Relaxed structures: Pm-3m TiRu(100) on Fm-3m YSb(100)

2 cells of TiRu(100) on 1 of YSb(100), with [01-1] along [011]; the film is strained by +1.1% and +1.1% in the plane and −0.2% along its normal. The learned potential PET-MAD placed the film on the substrate, for up to three pairs of terminations. DFT then relaxed up to 6 Å on each side of the interface, with the rest of the substrate held and the rest of the film rigid, and the same atoms of each slab alone.

The interface (8 Ru, 4 Sb, 8 Ti and 4 Y atoms), relaxed in r2SCAN+rVV10:
24
Lattice="4.3787 0 0 0 4.3787 0 0 0 35.84" pbc="T T F"
Sb 4.376 0.008 7.024
Y 2.186 2.198 7.273
Y 0.001 0.006 10.182
Sb 2.188 2.196 10.262
Sb 4.378 0.007 13.278
Y 2.188 2.196 13.321
Y 4.378 0.007 16.317
Sb 2.188 2.196 16.674
Ru 2.189 0.007 18.377
Ru 4.378 2.196 18.377
Ti 4.378 0.007 19.811
Ti 2.189 2.196 19.798
Ru 2.189 0.006 21.364
Ru 4.378 2.196 21.364
Ti 4.378 0.006 22.863
Ti 2.189 2.196 22.854
Ru 2.188 0.006 24.383
Ru 4.378 2.195 24.383
Ti 4.378 0.008 25.88
Ti 2.188 2.197 25.88
Ru 2.188 0.001 27.473
Ru 4.378 2.19 27.473
Ti 0.002 0.008 28.85
Ti 2.191 2.197 28.85

The strained slab of Pm-3m TiRu(100) alone (8 Ru and 8 Ti atoms), relaxed in r2SCAN+rVV10:
16
Lattice="4.3787 0 0 0 4.3787 0 0 0 24" pbc="T T F"
Ru 2.19 0.01 6.84
Ru 0.001 2.199 6.84
Ti 0.001 0.009 8.047
Ti 2.19 2.199 8.047
Ru 2.19 0.01 9.716
Ru 0.001 2.2 9.716
Ti 0.001 0.012 11.13
Ti 2.19 2.201 11.13
Ru 2.19 0.012 12.706
Ru 0 2.201 12.706
Ti 0 0.014 14.204
Ti 2.189 2.203 14.204
Ru 2.189 0.006 15.796
Ru 0 2.196 15.796
Ti 0.003 0.013 17.173
Ti 2.192 2.203 17.173

The interface (8 Ru, 4 Sb, 8 Ti and 4 Y atoms), relaxed in r2SCAN+rVV10:
24
Lattice="4.3787 0 0 0 4.3787 0 0 0 35.84" pbc="T T F"
Sb 4.376 0.008 6.84
Y 2.186 2.198 7.089
Y 0.001 0.006 9.998
Sb 2.188 2.196 10.078
Sb 0.005 0.009 13.091
Y 2.194 2.199 13.144
Y 0.012 0.013 16.1
Sb 2.201 2.202 16.558
Ti 2.203 0.013 18.572
Ti 0.013 2.203 18.572
Ru 0.015 0.013 20.022
Ru 2.204 2.203 20.052
Ti 2.206 0.014 21.6
Ti 0.017 2.204 21.6
Ru 0.017 0.014 23.072
Ru 2.206 2.204 23.078
Ti 2.206 0.015 24.649
Ti 0.017 2.204 24.649
Ru 0.019 0.014 26.102
Ru 2.209 2.203 26.102
Ti 2.208 0.011 27.752
Ti 0.018 2.2 27.752
Ru 0.02 0.013 28.964
Ru 2.21 2.203 28.964

The strained slab of Pm-3m TiRu(100) alone (8 Ru and 8 Ti atoms), relaxed in r2SCAN+rVV10:
16
Lattice="4.3787 0 0 0 4.3787 0 0 0 24" pbc="T T F"
Ti 2.218 0.02 6.841
Ti 0.028 2.209 6.841
Ru 0.028 0.021 8.197
Ru 2.218 2.21 8.197
Ti 2.217 0.02 9.825
Ti 0.028 2.209 9.825
Ru 0.028 0.02 11.272
Ru 2.217 2.209 11.272
Ti 2.216 0.021 12.857
Ti 0.027 2.21 12.857
Ru 0.029 0.02 14.309
Ru 2.219 2.209 14.309
Ti 2.218 0.017 15.96
Ti 0.029 2.207 15.96
Ru 0.03 0.02 17.172
Ru 2.22 2.209 17.172
